Relaxed structures from a DFT study of cyclo[C(C(CH)(CH2))CH(O)CHC(C)CHCH] adsorbed on Ru(0001)

They can include metastable forms and reference structures, such as a clean host or a free molecule. Learned potentials proposed many of the starting structures, and made any amorphous part.

A slab (C10H7ORu100), relaxed in rev-vdW-DF2 with the first 50 atoms held:
118
Lattice="13.5531 0 0 -6.7765 11.7373 0 0 0 22.5" pbc="T T F"
Ru 0 1.565 6
Ru 2.711 1.565 6
Ru 5.421 1.565 6
Ru 8.132 1.565 6
Ru 10.842 1.565 6
Ru -1.355 3.912 6
Ru 1.355 3.912 6
Ru 4.066 3.912 6
Ru 6.777 3.912 6
Ru 9.487 3.912 6
Ru -2.711 6.26 6
Ru 0 6.26 6
Ru 2.711 6.26 6
Ru 5.421 6.26 6
Ru 8.132 6.26 6
Ru -4.066 8.607 6
Ru -1.355 8.607 6
Ru 1.355 8.607 6
Ru 4.066 8.607 6
Ru 6.776 8.607 6
Ru -5.421 10.955 6
Ru -2.711 10.955 6
Ru 0 10.955 6
Ru 2.711 10.955 6
Ru 5.421 10.955 6
Ru 1.355 0.782 8.138
Ru 4.066 0.782 8.138
Ru 6.777 0.782 8.138
Ru 9.487 0.782 8.138
Ru 12.198 0.782 8.138
Ru 0 3.13 8.138
Ru 2.711 3.13 8.138
Ru 5.421 3.13 8.138
Ru 8.132 3.13 8.138
Ru 10.843 3.13 8.138
Ru -1.355 5.477 8.138
Ru 1.355 5.477 8.138
Ru 4.066 5.477 8.138
Ru 6.777 5.477 8.138
Ru 9.487 5.477 8.138
Ru -2.711 7.825 8.138
Ru 0 7.825 8.138
Ru 2.711 7.825 8.138
Ru 5.421 7.825 8.138
Ru 8.132 7.825 8.138
Ru -4.066 10.172 8.138
Ru -1.355 10.172 8.138
Ru 1.355 10.172 8.138
Ru 4.066 10.172 8.138
Ru 6.777 10.172 8.138
Ru 1.343 3.925 10.236
Ru 6.792 3.916 10.23
Ru 9.502 3.927 10.239
Ru 0.004 1.567 10.281
Ru 2.717 1.556 10.277
Ru 5.423 1.57 10.3
Ru 8.13 1.553 10.264
Ru 10.846 1.564 10.265
Ru -1.351 3.911 10.272
Ru 4.062 3.925 10.31
Ru 5.422 6.245 10.307
Ru -2.715 6.277 10.277
Ru -0.011 6.259 10.268
Ru 2.727 6.256 10.282
Ru 8.124 6.262 10.287
Ru -4.072 8.608 10.282
Ru -1.361 8.619 10.274
Ru 1.359 8.609 10.279
Ru 4.072 8.604 10.273
Ru 6.772 8.607 10.278
Ru -5.431 10.947 10.271
Ru 2.715 10.948 10.269
Ru -2.709 10.952 10.269
Ru 0.001 10.953 10.266
Ru 5.419 10.952 10.272
Ru 1.335 0.728 12.33
Ru 9.514 0.778 12.327
Ru 12.204 0.789 12.341
Ru 8.275 3.101 12.324
Ru 10.838 3.135 12.33
Ru -1.394 5.503 12.329
Ru 9.52 5.502 12.326
Ru -2.708 7.838 12.339
Ru -0.013 7.846 12.339
Ru 2.708 7.85 12.345
Ru 5.414 7.837 12.348
Ru 8.13 7.825 12.339
Ru -4.084 10.147 12.33
Ru -1.35 10.161 12.332
Ru 1.379 10.164 12.333
Ru 4.07 10.168 12.348
Ru 6.759 10.159 12.339
Ru 4.071 0.749 12.379
Ru 6.816 0.783 12.399
Ru -0.121 3.092 12.399
Ru 2.672 3.095 12.405
Ru 6.78 5.507 12.37
Ru 1.308 5.648 12.36
Ru 5.393 3.113 12.452
Ru 4.05 5.462 12.53
C 1.1 4.112 13.567
C 7.113 3.741 13.796
H 7.162 4.746 14.318
O 4.109 0.726 14.371
C 6.321 2.678 14.422
C 2.227 3.832 14.409
C 6.887 1.331 14.533
C 2.541 2.457 14.564
C 4.936 3.034 14.602
C 3.238 4.881 14.639
H 1.718 1.748 14.727
C 4.58 4.462 14.707
H 7.936 1.335 14.854
C 3.899 1.978 14.992
H 6.27 0.6 15.064
H 5.319 5.159 15.105
H 2.923 5.836 15.064
H 3.941 1.808 16.092

A slab (C10H7ORu100), relaxed in rev-vdW-DF2 with the first 50 atoms held:
118
Lattice="13.5531 0 0 -6.7765 11.7373 0 0 0 22.5" pbc="T T F"
Ru 0 1.565 6
Ru 2.711 1.565 6
Ru 5.421 1.565 6
Ru 8.132 1.565 6
Ru 10.842 1.565 6
Ru -1.355 3.912 6
Ru 1.355 3.912 6
Ru 4.066 3.912 6
Ru 6.777 3.912 6
Ru 9.487 3.912 6
Ru -2.711 6.26 6
Ru 0 6.26 6
Ru 2.711 6.26 6
Ru 5.421 6.26 6
Ru 8.132 6.26 6
Ru -4.066 8.607 6
Ru -1.355 8.607 6
Ru 1.355 8.607 6
Ru 4.066 8.607 6
Ru 6.776 8.607 6
Ru -5.421 10.955 6
Ru -2.711 10.955 6
Ru 0 10.955 6
Ru 2.711 10.955 6
Ru 5.421 10.955 6
Ru 1.355 0.782 8.138
Ru 4.066 0.782 8.138
Ru 6.777 0.782 8.138
Ru 9.487 0.782 8.138
Ru 12.198 0.782 8.138
Ru 0 3.13 8.138
Ru 2.711 3.13 8.138
Ru 5.421 3.13 8.138
Ru 8.132 3.13 8.138
Ru 10.843 3.13 8.138
Ru -1.355 5.477 8.138
Ru 1.355 5.477 8.138
Ru 4.066 5.477 8.138
Ru 6.777 5.477 8.138
Ru 9.487 5.477 8.138
Ru -2.711 7.825 8.138
Ru 0 7.825 8.138
Ru 2.711 7.825 8.138
Ru 5.421 7.825 8.138
Ru 8.132 7.825 8.138
Ru -4.066 10.172 8.138
Ru -1.355 10.172 8.138
Ru 1.355 10.172 8.138
Ru 4.066 10.172 8.138
Ru 6.777 10.172 8.138
Ru 2.713 6.254 10.244
Ru -1.373 8.619 10.239
Ru 4.093 8.631 10.243
Ru 2.7 10.973 10.236
Ru 0.002 1.571 10.274
Ru 2.709 1.566 10.279
Ru 5.423 1.568 10.278
Ru 8.136 1.571 10.272
Ru 10.835 1.567 10.274
Ru -1.358 3.907 10.269
Ru 1.352 3.904 10.264
Ru 4.066 3.909 10.282
Ru 6.783 3.914 10.284
Ru 9.489 3.913 10.276
Ru -0.003 6.24 10.269
Ru -2.702 6.272 10.292
Ru 5.43 6.252 10.274
Ru 8.125 6.262 10.274
Ru -4.059 8.6 10.292
Ru 1.343 8.625 10.269
Ru 6.763 8.6 10.286
Ru -5.428 10.95 10.293
Ru -2.717 10.944 10.274
Ru -0.006 10.951 10.284
Ru 5.423 10.961 10.274
Ru 1.358 0.775 12.337
Ru 4.074 0.774 12.344
Ru 6.771 0.804 12.337
Ru 9.496 0.791 12.332
Ru 12.206 0.826 12.334
Ru -0.002 3.127 12.335
Ru 2.713 3.09 12.328
Ru 5.437 3.115 12.339
Ru 8.141 3.13 12.347
Ru 10.84 3.123 12.339
Ru -1.362 5.413 12.332
Ru 4.048 5.468 12.342
Ru 6.806 5.463 12.345
Ru 9.498 5.49 12.343
Ru 2.728 7.866 12.254
Ru -4.102 10.194 12.343
Ru 1.412 5.462 12.359
Ru 0.066 7.763 12.387
Ru 8.179 7.814 12.351
Ru 6.795 10.167 12.352
Ru -1.374 10.272 12.391
Ru 4.124 10.25 12.378
Ru -2.752 7.792 12.456
Ru 1.374 10.179 12.452
Ru 5.426 7.789 12.551
C -1.364 8.678 13.624
C 4.959 9.326 13.993
O 2.239 5.689 14.224
C 2.741 8.119 14.379
C 4.22 8.116 14.416
C -0.143 8.513 14.403
C 0.412 7.2 14.538
C 5.07 6.981 14.637
C 2.145 9.461 14.556
C 0.75 9.678 14.568
H 5.727 9.712 14.689
H -0.258 6.373 14.793
H 4.619 6.008 14.859
C 1.883 6.934 14.856
H 2.788 10.249 14.952
H 0.337 10.584 15.018
H 6.04 7.153 15.11
H 2.02 6.773 15.949

A slab (C10H7ORu100), relaxed in rev-vdW-DF2 with the first 50 atoms held:
118
Lattice="13.5531 0 0 -6.7765 11.7373 0 0 0 22.5" pbc="T T F"
Ru 0 1.565 6
Ru 2.711 1.565 6
Ru 5.421 1.565 6
Ru 8.132 1.565 6
Ru 10.842 1.565 6
Ru -1.355 3.912 6
Ru 1.355 3.912 6
Ru 4.066 3.912 6
Ru 6.777 3.912 6
Ru 9.487 3.912 6
Ru -2.711 6.26 6
Ru 0 6.26 6
Ru 2.711 6.26 6
Ru 5.421 6.26 6
Ru 8.132 6.26 6
Ru -4.066 8.607 6
Ru -1.355 8.607 6
Ru 1.355 8.607 6
Ru 4.066 8.607 6
Ru 6.776 8.607 6
Ru -5.421 10.955 6
Ru -2.711 10.955 6
Ru 0 10.955 6
Ru 2.711 10.955 6
Ru 5.421 10.955 6
Ru 1.355 0.782 8.138
Ru 4.066 0.782 8.138
Ru 6.777 0.782 8.138
Ru 9.487 0.782 8.138
Ru 12.198 0.782 8.138
Ru 0 3.13 8.138
Ru 2.711 3.13 8.138
Ru 5.421 3.13 8.138
Ru 8.132 3.13 8.138
Ru 10.843 3.13 8.138
Ru -1.355 5.477 8.138
Ru 1.355 5.477 8.138
Ru 4.066 5.477 8.138
Ru 6.777 5.477 8.138
Ru 9.487 5.477 8.138
Ru -2.711 7.825 8.138
Ru 0 7.825 8.138
Ru 2.711 7.825 8.138
Ru 5.421 7.825 8.138
Ru 8.132 7.825 8.138
Ru -4.066 10.172 8.138
Ru -1.355 10.172 8.138
Ru 1.355 10.172 8.138
Ru 4.066 10.172 8.138
Ru 6.777 10.172 8.138
Ru 5.396 1.58 10.232
Ru 4.045 3.92 10.239
Ru 0.001 1.558 10.283
Ru 2.701 1.571 10.275
Ru 8.153 1.584 10.293
Ru 10.841 1.569 10.268
Ru -1.36 3.898 10.29
Ru 1.355 3.905 10.271
Ru 6.769 3.907 10.253
Ru 9.486 3.91 10.283
Ru -0.013 6.245 10.263
Ru 8.129 6.248 10.293
Ru -2.707 6.276 10.303
Ru 2.712 6.261 10.272
Ru 5.429 6.258 10.288
Ru -4.04 8.596 10.299
Ru -1.355 8.588 10.253
Ru 1.356 8.585 10.256
Ru 4.081 8.605 10.28
Ru 6.784 8.607 10.276
Ru -5.432 10.949 10.274
Ru -2.731 10.967 10.254
Ru 0.005 10.955 10.252
Ru 2.72 10.958 10.264
Ru 5.424 10.952 10.279
Ru 1.357 0.773 12.34
Ru 4.037 0.811 12.328
Ru 6.76 0.796 12.327
Ru 12.218 0.78 12.331
Ru 0.017 3.13 12.342
Ru 2.716 3.133 12.333
Ru 5.392 3.139 12.341
Ru 10.861 3.13 12.346
Ru -1.353 5.418 12.347
Ru 1.354 5.474 12.338
Ru 4.044 5.49 12.326
Ru 2.732 7.788 12.332
Ru 5.452 7.809 12.344
Ru 1.347 10.139 12.31
Ru 4.073 10.137 12.341
Ru -4.122 10.193 12.331
Ru 6.784 10.161 12.345
Ru 9.499 0.69 12.396
Ru 6.796 5.492 12.363
Ru 9.533 5.529 12.354
Ru 0.103 7.752 12.391
Ru 8.165 7.822 12.352
Ru -1.365 10.245 12.356
Ru -2.683 7.837 12.506
Ru 8.196 3.129 12.551
C -1.11 8.674 13.677
C 6.545 3.457 13.966
O 9.387 0.194 14.339
C -0.585 9.881 14.357
C 0.873 10.211 14.409
C 5.7 0.605 14.461
C 7.089 0.971 14.46
C 7.458 2.416 14.473
C -1.528 10.962 14.5
H 6.544 4.398 14.561
H 4.96 1.384 14.688
C 8.77 2.952 14.718
H -2.544 10.754 14.842
H 1.481 9.43 14.889
C 1.324 11.63 14.866
H 9.589 2.289 15
H 8.819 3.973 15.105
H 1.44 11.647 15.975
